Relaxed surfaces of Ni3Pt4Al (I4/mmm)

Miller indices refer to the conventional cell with roughly a = 3.9 Å, c = 14.4 Å. A slab's termination, or an adsorbate's site, needn't be the most stable one. Unless it was free, the lattice is the bulk crystal's, which may come from another functional.

A (114) slab (4 Al, 12 Ni and 16 Pt atoms, net moment 11 μB), relaxed in RPBE:
32
Lattice="5.5336 0 0 2.7668 9.1435 0 0 0 20.8559" pbc="T T F"
Pt 4.161 5.235 7.144
Pt 6.906 5.235 7.144
Al 2.767 7.473 7.141
Ni 5.534 7.492 7.125
Pt 1.376 0.633 7.155
Pt 4.157 0.633 7.155
Ni 2.767 2.893 7.205
Ni 5.534 2.884 7.175
Ni 2.767 1.198 9.311
Ni 5.534 1.237 9.336
Ni 2.767 5.784 9.321
Al 5.534 5.783 9.289
Pt 4.154 8.059 9.329
Pt 6.913 8.059 9.329
Pt 1.386 3.512 9.366
Pt 4.148 3.512 9.366
Pt 1.388 1.855 11.527
Pt 4.146 1.855 11.527
Ni 5.534 4.131 11.535
Pt 4.152 6.402 11.49
Pt 6.915 6.402 11.49
Ni 2.767 8.678 11.52
Ni 5.534 8.717 11.545
Al 2.767 4.132 11.567
Pt 1.376 0.138 13.701
Pt 4.157 0.138 13.701
Ni 2.767 2.423 13.731
Al 5.534 2.442 13.715
Pt 4.139 4.679 13.712
Pt 6.928 4.679 13.712
Ni 2.767 7.03 13.681
Ni 5.534 7.022 13.651

A (114) slab with H2O added as an adsorbate (8 Al, 2 H, 24 Ni, 1 O and 32 Pt atoms, net moment 23.4 μB), relaxed in RPBE with the first 32 atoms held:
67
Lattice="2.7668 9.1435 0 -11.0672 0 0 0 0 20.8559" pbc="T T F"
Pt -9.691 0.633 5.905
Pt -6.91 0.633 5.905
Pt -4.157 0.633 5.905
Pt -1.376 0.633 5.905
Ni -5.534 2.884 5.925
Ni 0 2.884 5.925
Pt -6.906 5.235 5.894
Pt -4.161 5.235 5.894
Pt -1.372 5.235 5.894
Pt 1.372 5.235 5.894
Al -8.3 7.473 5.891
Ni -5.534 7.492 5.875
Al -2.767 7.473 5.891
Ni 0 7.492 5.875
Ni -8.3 2.893 5.955
Ni -2.767 2.893 5.955
Al -5.534 5.783 8.039
Al 0 5.783 8.039
Ni -8.3 1.198 8.061
Ni -5.534 1.237 8.086
Ni -2.767 1.198 8.061
Ni 0 1.237 8.086
Pt -9.682 3.512 8.116
Pt -6.919 3.512 8.116
Pt -4.148 3.512 8.116
Pt -1.386 3.512 8.116
Ni -8.3 5.784 8.071
Ni -2.767 5.784 8.071
Pt -6.913 8.059 8.079
Pt -4.154 8.059 8.079
Pt -1.379 8.059 8.079
Pt 1.379 8.059 8.079
Pt -6.915 6.393 10.232
Pt -4.15 6.394 10.235
Pt -9.678 1.854 10.277
Pt -6.921 1.85 10.275
Pt -4.145 1.852 10.272
Pt -1.386 1.853 10.271
Al -8.295 4.131 10.309
Ni -5.534 4.125 10.285
Al -2.766 4.131 10.31
Ni 0.001 4.136 10.276
Pt -1.371 6.414 10.268
Pt 1.375 6.411 10.265
Ni -8.293 8.674 10.267
Ni -5.535 8.711 10.294
Ni -2.77 8.673 10.266
Ni 0.002 8.712 10.305
Pt -6.914 0.13 12.449
Pt -4.168 0.143 12.437
Pt -1.362 0.144 12.44
Pt -1.4 4.645 12.449
Ni -8.271 7.025 12.422
Ni -5.532 7.013 12.398
Ni -2.793 7.021 12.431
Pt -9.682 0.131 12.453
Ni -8.288 2.413 12.485
Al -5.536 2.437 12.464
Ni -2.774 2.409 12.48
Al 0.004 2.428 12.466
Pt 1.405 4.645 12.452
Pt -6.925 4.674 12.463
Pt -4.14 4.669 12.46
Ni -0.007 7.001 12.535
O 0.076 6.973 14.765
H 0.628 6.183 14.921
H 0.669 7.727 14.948

A (114) slab with NH3 added as an adsorbate (8 Al, 3 H, 1 N, 24 Ni and 32 Pt atoms, net moment 23.1 μB), relaxed in RPBE with the first 32 atoms held:
68
Lattice="2.7668 9.1435 0 -11.0672 0 0 0 0 20.8559" pbc="T T F"
Pt -9.691 0.633 5.905
Pt -6.91 0.633 5.905
Pt -4.157 0.633 5.905
Pt -1.376 0.633 5.905
Ni -5.534 2.884 5.925
Ni 0 2.884 5.925
Pt -6.906 5.235 5.894
Pt -4.161 5.235 5.894
Pt -1.372 5.235 5.894
Pt 1.372 5.235 5.894
Al -8.3 7.473 5.891
Ni -5.534 7.492 5.875
Al -2.767 7.473 5.891
Ni 0 7.492 5.875
Ni -8.3 2.893 5.955
Ni -2.767 2.893 5.955
Al -5.534 5.783 8.039
Al 0 5.783 8.039
Ni -8.3 1.198 8.061
Ni -5.534 1.237 8.086
Ni -2.767 1.198 8.061
Ni 0 1.237 8.086
Pt -9.682 3.512 8.116
Pt -6.919 3.512 8.116
Pt -4.148 3.512 8.116
Pt -1.386 3.512 8.116
Ni -8.3 5.784 8.071
Ni -2.767 5.784 8.071
Pt -6.913 8.059 8.079
Pt -4.154 8.059 8.079
Pt -1.379 8.059 8.079
Pt 1.379 8.059 8.079
Pt -6.91 6.392 10.23
Pt 1.377 6.393 10.228
Pt -9.68 1.85 10.274
Pt -1.385 1.849 10.274
Pt -6.922 1.855 10.271
Pt -4.144 1.854 10.272
Al -8.302 4.127 10.316
Ni -5.531 4.135 10.276
Al -2.762 4.136 10.301
Ni -0.001 4.133 10.279
Pt -4.14 6.415 10.28
Pt -1.393 6.417 10.282
Ni -8.298 8.669 10.269
Ni -5.539 8.711 10.289
Ni -2.767 8.68 10.267
Ni 0.007 8.712 10.289
Pt -6.918 0.139 12.429
Pt -4.148 0.134 12.427
Ni -8.298 7.015 12.425
Ni -5.572 7.01 12.393
Ni 0.045 7.01 12.392
Pt -9.692 0.127 12.454
Pt -1.368 0.126 12.452
Ni -8.304 2.416 12.482
Al -5.541 2.422 12.462
Ni -2.758 2.398 12.481
Al 0.012 2.423 12.465
Pt -4.145 4.622 12.45
Pt -1.382 4.627 12.452
Pt -6.928 4.667 12.462
Pt 1.402 4.67 12.462
Ni -2.768 6.981 12.633
N -2.777 6.99 14.682
H -3.498 6.355 15.033
H -2.968 7.928 15.042
H -1.875 6.682 15.052

A (114) slab with NH3 added as an adsorbate (8 Al, 3 H, 1 N, 24 Ni and 32 Pt atoms, net moment 23.3 μB), relaxed in RPBE with the first 32 atoms held:
68
Lattice="2.7668 9.1435 0 -11.0672 0 0 0 0 20.8559" pbc="T T F"
Pt -9.691 0.633 5.905
Pt -6.91 0.633 5.905
Pt -4.157 0.633 5.905
Pt -1.376 0.633 5.905
Ni -5.534 2.884 5.925
Ni 0 2.884 5.925
Pt -6.906 5.235 5.894
Pt -4.161 5.235 5.894
Pt -1.372 5.235 5.894
Pt 1.372 5.235 5.894
Al -8.3 7.473 5.891
Ni -5.534 7.492 5.875
Al -2.767 7.473 5.891
Ni 0 7.492 5.875
Ni -8.3 2.893 5.955
Ni -2.767 2.893 5.955
Al -5.534 5.783 8.039
Al 0 5.783 8.039
Ni -8.3 1.198 8.061
Ni -5.534 1.237 8.086
Ni -2.767 1.198 8.061
Ni 0 1.237 8.086
Pt -9.682 3.512 8.116
Pt -6.919 3.512 8.116
Pt -4.148 3.512 8.116
Pt -1.386 3.512 8.116
Ni -8.3 5.784 8.071
Ni -2.767 5.784 8.071
Pt -6.913 8.059 8.079
Pt -4.154 8.059 8.079
Pt -1.379 8.059 8.079
Pt 1.379 8.059 8.079
Pt -6.914 6.399 10.24
Pt -4.151 6.394 10.238
Pt -1.379 6.398 10.233
Pt 1.38 6.403 10.234
Pt -6.92 1.844 10.269
Pt -4.145 1.844 10.27
Pt -9.69 1.866 10.307
Pt -1.375 1.865 10.307
Al -8.294 4.125 10.308
Ni -5.533 4.123 10.287
Al -2.771 4.123 10.308
Ni 0.002 4.123 10.288
Ni -8.298 8.68 10.254
Ni -5.527 8.715 10.284
Ni -2.766 8.669 10.272
Ni -0.005 8.716 10.283
Pt -9.688 0.104 12.428
Pt -4.153 0.121 12.45
Pt -1.375 0.103 12.427
Pt -1.397 4.657 12.444
Pt 1.402 4.659 12.443
Ni -8.304 7.008 12.433
Ni -5.523 7.002 12.403
Ni -2.762 7.011 12.431
Ni -0.004 6.995 12.4
Pt -6.908 0.125 12.45
Ni -8.283 2.412 12.475
Al -5.531 2.427 12.461
Ni -2.778 2.409 12.477
Pt -6.926 4.667 12.463
Pt -4.134 4.662 12.464
Al 0.003 2.408 12.731
N 0.003 2.338 14.864
H -0.718 1.695 15.204
H -10.161 2.009 15.219
H -0.179 3.264 15.263

A (114) slab with NH3 added as an adsorbate (8 Al, 3 H, 1 N, 24 Ni and 32 Pt atoms, net moment 23.1 μB), relaxed in RPBE with the first 32 atoms held:
68
Lattice="2.7668 9.1435 0 -11.0672 0 0 0 0 20.8559" pbc="T T F"
Pt -9.691 0.633 5.905
Pt -6.91 0.633 5.905
Pt -4.157 0.633 5.905
Pt -1.376 0.633 5.905
Ni -5.534 2.884 5.925
Ni 0 2.884 5.925
Pt -6.906 5.235 5.894
Pt -4.161 5.235 5.894
Pt -1.372 5.235 5.894
Pt 1.372 5.235 5.894
Al -8.3 7.473 5.891
Ni -5.534 7.492 5.875
Al -2.767 7.473 5.891
Ni 0 7.492 5.875
Ni -8.3 2.893 5.955
Ni -2.767 2.893 5.955
Al -5.534 5.783 8.039
Al 0 5.783 8.039
Ni -8.3 1.198 8.061
Ni -5.534 1.237 8.086
Ni -2.767 1.198 8.061
Ni 0 1.237 8.086
Pt -9.682 3.512 8.116
Pt -6.919 3.512 8.116
Pt -4.148 3.512 8.116
Pt -1.386 3.512 8.116
Ni -8.3 5.784 8.071
Ni -2.767 5.784 8.071
Pt -6.913 8.059 8.079
Pt -4.154 8.059 8.079
Pt -1.379 8.059 8.079
Pt 1.379 8.059 8.079
Pt -6.916 6.395 10.228
Pt -4.151 6.391 10.233
Pt -1.378 6.397 10.229
Pt 1.384 6.396 10.234
Pt -9.672 1.84 10.269
Pt -6.913 1.815 10.297
Pt -4.143 1.843 10.269
Pt -1.384 1.853 10.274
Al -8.293 4.116 10.317
Ni -5.536 4.121 10.286
Al -2.766 4.123 10.322
Ni 0.005 4.123 10.288
Ni -8.299 8.673 10.268
Ni -5.498 8.706 10.34
Ni -2.796 8.67 10.308
Ni 0.004 8.71 10.288
Pt -4.129 0.14 12.442
Pt -9.717 0.153 12.45
Al -5.517 2.478 12.428
Ni -8.302 7.039 12.424
Ni -5.558 7.029 12.363
Ni -2.747 7.031 12.399
Ni 0.002 7.029 12.394
Pt -1.379 0.147 12.452
Ni -2.765 2.44 12.482
Ni -8.335 2.463 12.469
Al -0.002 2.46 12.458
Pt -6.929 4.691 12.465
Pt -4.136 4.701 12.471
Pt -1.393 4.691 12.465
Pt 1.393 4.703 12.463
Pt -6.912 0.211 12.594
N -4.18 9.086 14.815
H -4.452 8.132 15.06
H -6.021 0.123 15.207
H -7.62 0.587 15.232
